Relaxed structures: In0.1875Al0.0625Ga0.75As/In0.375Ga0.625As0.625P0.375 on GaAs(001)

Each layer is strained to the substrate's lattice, and an alloy is one quasirandom cell.

A superlattice of the two layers (AlAs38Ga33In14P10), relaxed in r2SCAN:
96
Lattice="7.9917 0 0 0 7.9917 0 0 0 34.8813" pbc="T T T"
In 0.066 0.014 0.736
Ga 3.907 0.06 0.696
Ga 3.933 3.934 0.671
Ga 0.069 3.969 0.709
As 5.977 3.9 2.011
As 5.88 0.107 2.121
As 2.027 3.985 2.2
As 2.096 0.003 2.327
Ga 5.949 2.039 3.594
In 5.949 5.965 3.58
Ga 2.03 2.033 3.676
Ga 2.052 5.954 3.666
As 7.966 2.095 4.995
As 4.01 2.018 5.119
As 0.076 5.896 5.065
As 3.932 5.99 5.203
In 0.003 0.018 6.547
Al 0.006 3.981 6.545
Ga 3.989 0.024 6.579
Ga 3.992 3.985 6.572
As 2.005 3.982 7.981
As 5.988 3.996 7.971
As 2.082 0.011 8.09
As 5.908 0.001 8.081
Ga 2.031 2.031 9.444
Ga 5.958 2.033 9.443
Ga 2.033 5.96 9.444
Ga 5.96 5.96 9.443
As 0.007 2.087 10.789
As 7.99 5.906 10.808
As 3.986 2.014 10.901
As 4.001 5.983 10.918
In 0.007 0.012 12.324
Ga 3.993 0.015 12.33
Ga 0.015 3.983 12.31
Ga 3.992 3.988 12.33
As 5.995 3.921 13.713
As 5.903 0.091 13.827
As 2.011 4.002 13.76
As 2.092 7.986 13.852
Ga 2.032 2.021 15.209
Ga 2.036 5.971 15.232
Ga 5.957 2.044 15.271
In 5.974 5.963 15.305
As 0.034 2.07 16.608
As 3.957 2.016 16.713
As 0.139 5.923 16.73
As 3.872 5.992 16.812
Ga 0.123 3.959 18.148
In 0.066 0.039 18.233
Ga 3.933 0.03 18.182
Ga 3.905 3.979 18.169
As 6.008 3.984 19.402
P 5.869 0.021 19.499
P 2.021 3.964 19.623
P 2.132 0.031 19.727
Ga 2.08 2.029 21.049
In 5.91 1.994 21.047
Ga 2.054 5.965 20.975
In 5.949 6.009 20.999
As 0.094 1.977 22.439
As 0.107 6.017 22.419
P 3.895 2.087 22.57
As 3.898 5.902 22.576
Ga 3.948 3.94 24.022
In 0.016 4.003 24.029
In 3.93 0.046 24.075
In 0.072 7.987 24.089
As 5.882 3.978 25.533
As 2.088 3.982 25.578
P 2.001 0.015 25.691
As 5.998 0.011 25.657
Ga 2.033 6.015 26.947
Ga 1.983 1.981 26.993
Ga 6.008 2.034 27.04
Ga 5.95 5.954 26.993
P 0.03 2.088 28.326
As 0.025 5.894 28.322
As 3.965 1.975 28.431
As 3.963 6.012 28.432
In 0.029 0.037 29.817
Ga 0.102 3.943 29.784
Ga 3.924 3.992 29.798
Ga 3.958 7.99 29.886
As 5.998 3.974 31.061
P 5.903 0.013 31.19
P 2.03 3.981 31.233
P 2.079 -0.001 31.338
Ga 2.071 2.018 32.634
Ga 2.032 5.959 32.62
In 5.911 1.997 32.72
In 5.971 5.988 32.668
As 0.123 2.078 34.078
As 0.113 5.902 34.117
P 3.855 1.998 34.189
As 3.889 5.99 34.211
